Relaxed structures: Si0.34375Ge0.65625/Si0.71875Ge0.15625Sn0.125 on Ge(001)

Each layer is strained to the substrate's lattice, and an alloy is one quasirandom cell.

Bulk Si0.71875Ge0.15625Sn0.125, strained in its (001) plane (5 Ge, 23 Si and 4 Sn atoms), relaxed in r2SCAN+rVV10:
32
Lattice="7.9903 0 0 0 7.9903 0 0 0 11.1226" pbc="T T T"
Si 0.04 0.054 0.639
Si 3.952 0.059 0.642
Ge 4.085 3.948 0.569
Si 7.901 3.951 0.561
Si 1.988 0.136 2.003
Ge 5.999 0.103 1.974
Sn 1.967 3.883 2.036
Si 6.028 3.882 1.984
Si 6.033 2.011 3.444
Si 1.962 1.881 3.542
Sn 6.009 5.967 3.488
Sn 1.987 6.118 3.575
Ge 3.995 1.976 4.818
Si 0.007 1.972 4.871
Si 4.018 6.002 5.066
Si 7.97 6.003 5.116
Ge 3.999 0.033 6.338
Si 7.989 0.052 6.315
Si 0.02 3.933 6.298
Ge 3.974 3.954 6.316
Si 6.028 0.14 7.602
Si 6.021 3.859 7.609
Si 1.964 0.02 7.702
Si 1.967 3.972 7.705
Si 1.986 1.997 9.036
Si 6.003 1.977 9.018
Sn 6.004 6.017 9.012
Si 1.979 5.992 9.053
Si 4.003 1.963 10.321
Si 7.98 1.986 10.351
Si 0.095 6.009 10.496
Si 3.894 6.035 10.463

A superlattice of the two layers (41 Ge, 48 Si and 7 Sn atoms), relaxed in r2SCAN:
96
Lattice="7.9903 0 0 0 7.9903 0 0 0 33.2109" pbc="T T T"
Ge 7.946 0.034 0.71
Ge 4.024 3.97 0.739
Ge 7.964 3.952 0.7
Ge 4.04 0.015 0.752
Ge 1.982 0.005 2.092
Ge 1.988 3.982 2.119
Si 6.005 3.986 2.114
Ge 6.01 0.006 2.176
Si 1.987 6 3.442
Si 6.006 5.953 3.447
Ge 1.966 1.982 3.533
Ge 6.028 2.039 3.534
Ge 0.003 5.983 4.825
Ge 3.996 6.011 4.79
Si 0.001 2.002 4.92
Ge 3.997 1.975 4.895
Si 7.963 0 6.2
Si 0.029 3.99 6.211
Ge 3.964 4.019 6.227
Si 4.024 7.963 6.215
Ge 1.994 7.959 7.542
Si 5.996 7.957 7.54
Si 1.967 4.026 7.565
Ge 6.022 4.025 7.564
Ge 1.992 2.028 8.913
Ge 5.995 1.966 8.911
Si 1.988 5.964 8.903
Si 6 6.021 8.901
Ge 3.994 5.985 10.245
Ge 3.993 2.007 10.32
Ge 7.989 2.003 10.328
Ge 7.989 5.99 10.253
Ge 4.027 4.021 11.717
Ge 7.955 4.026 11.717
Ge 0.018 7.963 11.677
Ge 3.974 7.968 11.678
Ge 5.996 7.949 13.041
Ge 1.995 4.04 13.103
Si 5.992 4.038 13.111
Ge 1.99 7.948 13.115
Ge 6.02 1.991 14.4
Si 5.99 6.005 14.444
Ge 1.968 2.004 14.468
Si 1.996 5.99 14.515
Ge 4.02 1.962 15.801
Si 7.961 1.988 15.808
Ge 4.022 6.038 15.848
Ge 7.959 6.012 15.844
Si 7.869 3.947 17.118
Si 3.985 0.042 17.24
Si 0.008 0.061 17.193
Ge 4.117 3.97 17.175
Si 1.98 0.11 18.535
Ge 6.009 0.109 18.57
Sn 1.955 3.911 18.568
Si 6.041 3.876 18.58
Si 6.038 2.011 20.028
Si 1.958 1.883 20.052
Sn 6.021 5.967 20.06
Sn 1.977 6.122 20.138
Si 0.021 1.971 21.418
Ge 3.982 1.976 21.358
Si 4.016 6.002 21.612
Si 7.973 6.003 21.681
Si 0.026 3.93 22.842
Ge 3.994 0.034 22.876
Si 0.004 0.055 22.86
Ge 3.969 3.954 22.855
Si 6.028 0.142 24.132
Si 6.022 3.858 24.139
Si 1.964 0.02 24.237
Si 1.967 3.973 24.241
Si 6.004 1.978 25.542
Sn 6.006 6.018 25.541
Si 1.986 1.997 25.558
Si 1.978 5.993 25.578
Si 4.001 1.962 26.828
Si 7.983 1.985 26.867
Si 0.102 6.01 27.02
Si 3.889 6.036 26.98
Ge 4.079 3.943 28.19
Si 7.907 3.947 28.197
Si 0.047 0.059 28.278
Si 3.946 0.066 28.267
Ge 5.992 0.107 29.582
Si 1.997 0.151 29.645
Si 6.02 3.878 29.591
Sn 1.974 3.865 29.673
Si 6.024 2.012 31.042
Sn 5.994 5.966 31.072
Si 1.973 1.881 31.21
Sn 2.006 6.117 31.184
Ge 4.036 1.977 32.472
Si 7.956 1.973 32.47
Si 4.032 5.999 32.678
Si 7.962 6.001 32.66
